Relaxed structures: GaAs0.5Sb0.5/In0.25Al0.75As0.6875Sb0.3125 on InP(001)

Each layer is strained to the substrate's lattice, and an alloy is one quasirandom cell.

A superlattice of the two layers (Al19As32Ga24In5Sb16), relaxed in r2SCAN:
96
Lattice="8.3226 0 0 0 8.3226 0 0 0 35.4537" pbc="T T T"
Ga 8.233 4.147 0.648
Ga 8.279 0.02 0.734
Ga 4.253 4.166 0.728
Ga 4.193 0.005 0.779
As 2.055 0.017 2.127
As 6.256 0.013 2.174
Sb 2.055 4.16 2.178
As 6.27 4.151 2.15
Ga 6.311 6.243 3.521
Ga 6.253 2.079 3.578
Ga 1.982 6.367 3.608
Ga 2.069 1.972 3.656
As 4.188 2.038 5.012
As 8.295 2.05 5.017
As 8.281 6.28 5.018
Sb 4.176 6.268 5.066
Ga 8.316 4.162 6.36
Ga 8.228 0.009 6.461
Ga 4.157 4.03 6.466
Ga 4.268 0.115 6.569
Sb 2.052 0.038 8.014
As 6.283 0.047 7.994
Sb 2.042 4.119 8.009
Sb 6.27 4.131 8.006
Ga 6.244 6.365 9.431
Ga 6.345 1.972 9.548
Ga 2.082 6.24 9.543
Ga 1.957 2.076 9.66
Sb 4.184 2.039 11.085
As 8.277 2.036 11.096
Sb 4.197 6.286 11.083
Sb 8.288 6.267 11.078
Ga 8.207 4.049 12.523
Ga 0.001 0.093 12.637
Ga 4.289 4.158 12.605
Ga 4.146 0.006 12.747
Sb 2.066 4.133 14.019
As 2.036 0.036 14.119
As 6.274 0.028 14.059
As 6.269 4.125 14.058
Ga 6.332 6.249 15.396
Ga 6.24 2.063 15.5
Ga 1.97 6.303 15.506
Ga 2.085 2.028 15.611
As 8.28 2.14 16.925
As 8.27 6.178 16.918
Sb 4.193 6.264 16.939
As 4.206 2.04 16.979
Al 4.272 4.057 18.401
Al 8.207 4.153 18.361
In 8.281 0.002 18.467
Al 4.2 0.084 18.505
As 2.177 0.02 19.919
Sb 2.077 4.144 19.862
As 6.239 4.144 19.91
As 6.141 0.011 20.021
Al 2.119 6.342 21.345
Al 2.108 1.982 21.39
Al 6.211 2.09 21.371
Al 6.196 6.227 21.351
As 0.018 6.273 22.646
As 0.006 2.041 22.671
As 4.149 2.057 22.826
As 4.132 6.258 22.802
In 0.125 4.154 24.215
Al 4.059 4.165 24.164
In 0.017 8.319 24.314
Al 4.147 8.308 24.262
Sb 6.14 4.227 25.738
As 6.119 8.262 25.727
As 2.213 0.016 25.834
As 2.234 4.135 25.816
Al 2.156 6.228 27.181
Al 6.182 6.366 27.248
Al 2.242 2.085 27.281
In 6.11 1.982 27.362
Sb 0.011 6.198 28.739
Sb 0.108 2.132 28.839
Sb 4.154 6.28 28.912
As 4.054 2.043 28.996
Al 4.238 4.078 30.393
Al 8.214 4.187 30.445
Al 4.118 0.079 30.516
In 0.05 8.298 30.555
Sb 2.082 4.176 31.938
As 6.212 4.151 31.912
As 6.135 0.016 31.96
As 2.197 0.006 32.081
Al 6.216 2.073 33.34
Al 6.204 6.259 33.328
Al 2.097 2.024 33.477
Al 2.109 6.317 33.49
As 8.277 2.056 34.743
As 4.2 2.078 34.814
As 4.206 6.255 34.822
As 8.273 6.274 34.752
